Relaxed structures from a DFT study of the 180° domain wall on (10-10) in wurtzite Al0.917In0.083N

They can include metastable forms and reference structures, such as a clean host or a free molecule. Learned potentials proposed many of the starting structures, and made any amorphous part.

The alloy with the wall at one place (Al99In9N108), relaxed in r2SCAN+rVV10:
216
Lattice="10.0821 0 0 0 9.4111 0 0.0586 1.5619 24.5084" pbc="T T T"
N 2.748 8.521 0.944
N 7.657 8.538 0.909
N 2.788 2.283 0.967
Al 4.71 2.282 0.963
N 7.831 2.264 0.97
Al 9.759 2.295 0.968
Al 4.762 5.383 0.977
N 7.834 5.4 0.955
Al 9.756 5.368 0.955
Al 4.722 8.536 0.959
In 9.854 8.537 0.951
N 2.866 5.396 1.111
Al 2.236 0.705 1.828
N 5.299 0.717 1.802
Al 7.188 0.702 1.804
N 0.284 3.835 1.841
Al 2.193 3.841 1.849
N 5.353 3.82 1.838
Al 7.237 3.83 1.82
N 5.31 6.958 1.828
Al 7.205 6.964 1.816
N 0.361 0.865 1.944
N 0.366 6.796 1.929
Al 2.244 6.949 1.894
N 2.885 0.532 3.581
Al 4.763 0.682 3.608
N 7.812 0.698 3.611
N 7.812 3.845 3.623
Al 4.757 3.852 3.644
Al 9.713 3.852 3.644
N 2.874 3.965 3.591
Al 4.726 6.954 3.628
N 7.864 6.953 3.616
Al 9.702 0.718 3.665
Al 9.761 6.927 3.673
N 2.821 6.98 3.696
N 5.418 8.522 4.374
Al 7.243 2.271 4.531
Al 7.246 5.404 4.529
N 0.238 8.542 4.525
Al 2.152 8.513 4.537
Al 7.289 8.526 4.508
In 2.202 2.248 4.58
N 0.08 2.284 4.578
N 5.304 2.258 4.56
N 0.295 5.378 4.569
Al 2.213 5.422 4.556
N 5.34 5.412 4.559
N 7.818 2.291 6.336
N 7.868 5.375 6.312
Al 4.768 2.294 6.41
Al 9.708 2.284 6.391
N 2.81 5.396 6.36
Al 4.732 5.37 6.366
Al 9.766 5.379 6.358
N 2.597 8.548 6.37
In 4.727 8.54 6.361
N 7.831 8.537 6.355
Al 9.767 8.54 6.36
N 2.88 2.258 6.571
Al 7.247 3.846 7.25
Al 7.288 6.914 7.235
N 0.262 6.953 7.247
N 0.258 0.715 7.259
Al 2.152 0.703 7.32
Al 7.284 0.739 7.252
N 0.294 3.83 7.277
N 5.347 3.85 7.279
Al 2.213 3.853 7.304
Al 2.153 6.942 7.253
N 5.407 0.832 7.384
N 5.398 6.813 7.36
N 7.942 0.855 8.998
N 7.859 3.837 9.046
N 7.935 6.807 8.985
N 2.771 6.942 9.038
N 2.763 0.697 9.112
Al 4.676 0.737 9.11
Al 9.81 0.727 9.081
Al 4.734 3.843 9.079
Al 9.77 3.838 9.078
N 2.825 3.866 9.078
Al 4.68 6.921 9.091
Al 9.806 6.934 9.064
Al 7.245 2.307 9.944
N 0.308 2.288 9.991
Al 2.213 2.314 9.96
N 5.339 2.28 9.982
N 0.312 5.386 9.985
Al 2.213 5.396 9.99
N 5.331 5.394 10.006
Al 7.249 5.364 9.953
N 0.264 8.531 9.985
Al 2.205 8.499 9.961
N 5.136 8.531 9.966
In 7.251 8.535 9.958
N 7.814 2.29 11.748
N 2.892 2.436 11.698
N 7.861 5.387 11.743
N 2.846 8.374 11.719
Al 4.773 2.304 11.782
Al 9.721 2.29 11.77
N 2.822 5.401 11.788
Al 4.732 5.395 11.802
Al 9.774 5.396 11.777
Al 4.722 8.505 11.803
Al 9.75 8.518 11.816
N 7.867 8.523 11.982
N 0.286 3.83 12.686
N 5.355 3.848 12.702
Al 7.255 3.849 12.674
Al 2.203 3.869 12.678
Al 2.204 6.924 12.684
Al 7.247 6.903 12.689
N 0.311 6.954 12.675
N 5.34 6.954 12.71
N 0.105 10.126 12.682
In 2.209 10.125 12.672
N 5.304 10.108 12.692
Al 7.245 10.154 12.695
N 7.95 6.76 14.411
N 2.82 3.839 14.484
Al 4.719 3.839 14.49
N 7.869 3.838 14.473
Al 9.769 3.828 14.502
Al 9.818 6.926 14.483
N 2.787 6.95 14.499
Al 4.691 6.95 14.513
Al 4.711 10.12 14.529
Al 9.764 10.155 14.519
N 7.89 10.299 14.457
N 2.847 10.12 14.677
In 7.331 8.502 15.34
N 0.316 2.286 15.384
Al 2.24 2.299 15.404
N 5.289 2.281 15.37
Al 7.208 2.346 15.356
Al 7.261 5.349 15.381
N 0.301 5.377 15.371
Al 2.213 5.383 15.379
N 5.33 5.387 15.363
N 0.26 8.539 15.364
Al 2.243 8.522 15.405
N 5.152 8.534 15.391
N 7.261 2.431 17.213
Al 5.403 5.387 17.25
Al 0.429 2.293 17.272
N 2.347 2.294 17.279
Al 5.36 2.294 17.273
Al 0.37 5.382 17.259
N 2.28 5.377 17.272
N 7.34 5.403 17.282
Al 0.417 8.527 17.268
N 2.315 8.528 17.287
Al 5.309 8.521 17.267
N 7.193 8.368 17.419
N 4.698 6.931 17.995
N 9.841 3.83 18.142
Al 2.847 6.942 18.134
N 9.885 6.961 18.126
Al 2.895 10.121 18.14
N 10.041 10.116 18.14
Al 2.909 3.844 18.154
N 4.802 3.853 18.178
Al 7.936 3.867 18.158
Al 7.99 6.908 18.179
N 4.813 10.118 18.179
In 7.929 10.135 18.198
Al 0.382 3.822 19.945
N 2.28 3.807 19.936
N 2.314 10.138 19.947
Al 5.417 3.803 19.992
N 7.339 3.826 19.979
N 7.544 6.942 20.01
Al 0.376 6.955 19.959
N 2.308 6.957 19.982
In 5.421 6.964 19.977
Al 0.426 10.122 19.971
Al 5.375 10.138 20.032
N 7.262 10.109 20.197
N 9.855 2.275 20.84
N 9.881 8.542 20.814
Al 2.861 8.583 20.847
Al 2.9 2.274 20.869
N 4.797 2.28 20.9
Al 7.937 2.283 20.926
Al 2.868 5.338 20.855
Al 7.994 5.361 20.894
N 9.886 5.375 20.857
Al 7.986 8.534 20.913
N 4.756 5.245 20.989
N 4.734 8.668 20.994
Al 0.393 2.282 22.644
N 2.215 5.217 22.606
Al 0.34 8.556 22.624
N 2.202 8.713 22.595
N 2.296 2.264 22.687
Al 5.42 2.273 22.706
N 7.312 2.294 22.713
Al 0.352 5.354 22.675
Al 5.475 5.358 22.732
N 7.382 5.373 22.695
N 7.358 8.517 22.697
Al 5.464 8.554 22.734
N 9.786 10.127 23.364
In 2.827 6.971 23.534
N 9.906 6.966 23.546
Al 7.891 10.116 23.536
Al 2.915 3.795 23.572
N 4.841 3.823 23.594
Al 7.953 3.816 23.592
N 9.869 3.805 23.575
N 5.023 6.954 23.605
Al 7.937 6.958 23.572
Al 2.918 10.135 23.551
N 4.843 10.113 23.584
